Relaxed structures from a DFT study of the aqueous oxidation of the Si-Si bond of Si(SiH3)2(OH)-SiH3 (a cluster model of silicon) by H2O2; 3 further explicit waters, multistep oxidation

They can include metastable forms and fragments. Learned potentials proposed many of the starting structures.

The reactants' complex (18 H, 6 O and 4 Si atoms, singlet), relaxed in B3LYP-D4 in a continuum of water:
28
pbc="F F F"
O 0.977 -0.395 -0.117
Si -0.189 -1.474 0.419
Si 0.745 -3.632 0.525
Si -0.882 -0.828 2.572
Si -2.069 -1.541 -0.996
O -0.619 1.521 -2.554
O 0.704 0.97 -2.409
O 2.074 3.078 -1.529
O -1.246 2.379 -0.081
O 1.306 2.105 0.936
H 0.851 0.041 -1.004
H 1.146 -4.109 -0.827
H 1.95 -3.645 1.398
H -0.251 -4.584 1.085
H -1.778 -1.874 3.136
H -1.627 0.459 2.529
H 0.284 -0.664 3.481
H -1.673 -1.772 -2.41
H -2.929 -2.673 -0.556
H -2.869 -0.291 -0.922
H 1.27 1.771 -2.196
H -0.873 1.779 -1.62
H 1.941 2.847 -0.579
H 3.032 3.049 -1.669
H 1.655 2.202 1.835
H -1.853 1.799 0.404
H 1.32 1.141 0.729
H -0.4 2.343 0.421

The products' complex (18 H, 6 O and 4 Si atoms, singlet), relaxed in B3LYP-D4 in a continuum of water:
28
pbc="F F F"
O -0.551 0.764 -1.275
Si -0.187 1.309 0.247
Si 1.333 3.084 -0.038
Si -2.15 1.845 1.428
Si 2.001 -0.499 1.613
O 0.539 0.086 1.107
O 0.777 -3.198 -0.965
O 1.355 -0.925 -2.389
O -2.549 -0.976 -1.332
O -1.268 -2.35 0.642
H 0.685 -0.276 -2.074
H 2.58 2.592 -0.683
H 0.734 4.144 -0.891
H 1.685 3.674 1.281
H -2.977 0.627 1.638
H -2.957 2.849 0.685
H -1.798 2.413 2.758
H 2.716 0.554 2.374
H 2.822 -0.904 0.449
H 1.739 -1.668 2.481
H -2.202 -1.533 -0.588
H 1.025 -2.4 -1.496
H 1.195 -1.012 -3.341
H 1.577 -3.43 -0.47
H -1.344 0.155 -1.358
H -3.391 -0.615 -1.014
H -0.523 -2.703 0.092
H -0.865 -1.605 1.119

An intermediate (18 H, 6 O and 4 Si atoms, singlet), relaxed in B3LYP-D4 in a continuum of water:
28
pbc="F F F"
O -1.114 -0.394 -1.462
Si 0.396 -0.795 -0.718
Si 2.268 -1.264 -2.062
Si 0.822 -0.643 1.6
Si -0.228 -3.173 -0.46
O 0.471 1.657 -2.119
O 0.696 1.1 -0.787
O -2.834 1.146 0.019
O -0.199 2.888 3.006
O -0.799 2.648 0.483
H -1.585 -1.126 -1.887
H 1.864 -1.931 -3.335
H 3.14 -2.235 -1.34
H 3.118 -0.097 -2.431
H 1.606 -1.849 1.99
H 1.559 0.552 2.105
H -0.466 -0.701 2.349
H 0.937 -4.08 -0.217
H -1.167 -3.444 0.677
H -0.924 -3.747 -1.66
H -0.38 1.231 -2.356
H -0.103 2.01 0.004
H -3.139 0.637 0.787
H -2.3 0.51 -0.521
H -0.035 3.81 3.262
H 0.629 2.42 3.205
H -0.557 2.739 1.464
H -1.679 2.132 0.405
